Relaxed structures: Fm-3m Th(111) on P6/mmm ThNi2(0001)

4 cells of Th(111) on 3 of ThNi2(0001), with [1-10] along [1-100]; the film is strained by −0.8% and −0.8% in the plane and +0.8% along its normal. The learned potential PET-MAD placed the film on the substrate, for up to three pairs of terminations. DFT then relaxed up to 6 Å on each side of the interface, with the rest of the substrate held and the rest of the film rigid, and the same atoms of each slab alone.

The interface (Ni24Th28), relaxed in r2SCAN+rVV10:
52
Lattice="0 7.0421 0 -6.0986 -3.521 0 0 0 38.4" pbc="T T F"
Th -4.06 -0.003 7.594
Th -6.093 3.518 7.594
Th -2.027 3.518 7.594
Ni -6.09 -1.177 9.143
Ni -6.09 1.171 9.133
Ni -2.024 1.171 9.133
Ni -4.057 2.344 9.143
Ni -4.057 4.692 9.133
Ni -2.025 5.865 9.143
Th -4.073 -0.003 11.159
Th -0.007 -0.003 11.159
Th -2.04 3.518 11.159
Ni -4.066 -2.347 12.962
Ni -2.033 -1.174 12.962
Ni -2.033 1.174 12.962
Ni -4.066 2.347 12.962
Ni 0 2.347 12.962
Ni 0 4.695 12.962
Th -4.066 0 14.842
Th 0 0 14.842
Th -2.033 3.521 14.842
Ni -2.035 -1.025 16.395
Ni -5.977 -1.264 16.621
Ni -2.042 1.252 16.593
Ni -4.197 2.268 16.642
Ni -3.841 4.662 16.939
Ni -0.228 4.653 16.912
Th -4.336 0.029 18.59
Th -5.853 3.56 18.588
Th -2.032 2.973 18.685
Ni -2.011 5.524 18.654
Ni -3.692 4.817 20.327
Ni -2.086 0.245 20.407
Ni -0.37 4.865 20.389
Ni -4.022 2.148 20.453
Ni -0.041 2.142 20.499
Th -4.905 0.142 22.357
Th -2.014 2.062 22.444
Th -5.255 3.681 22.354
Th -2.036 5.401 22.416
Th -4.064 -1.628 25.29
Th -1.038 0.142 25.31
Th -4.059 1.931 25.306
Th -0.989 3.681 25.295
Th -3.063 0.128 28.173
Th -0.013 1.888 28.173
Th -3.063 3.649 28.173
Th -0.013 5.409 28.173
Th -5.09 0.158 30.919
Th -2.041 1.919 30.919
Th -5.09 3.679 30.919
Th -2.041 5.44 30.919

The strained slab of Fm-3m Th(111) alone (Th16), relaxed in r2SCAN+rVV10:
16
Lattice="0 7.0421 0 -6.0986 -3.521 0 0 0 21.6" pbc="T T F"
Th -3.329 0.873 6.453
Th -0.279 2.634 6.453
Th -3.329 4.394 6.454
Th -0.28 6.155 6.453
Th -3.496 -0.885 9.319
Th -0.447 0.875 9.319
Th -3.496 2.636 9.319
Th -0.447 4.396 9.319
Th -5.656 -0.91 12.257
Th -2.607 0.85 12.257
Th -5.656 2.611 12.257
Th -2.607 4.371 12.257
Th -4.635 -2.641 15.004
Th -1.585 -0.88 15.004
Th -4.635 0.88 15.004
Th -1.585 2.641 15.004
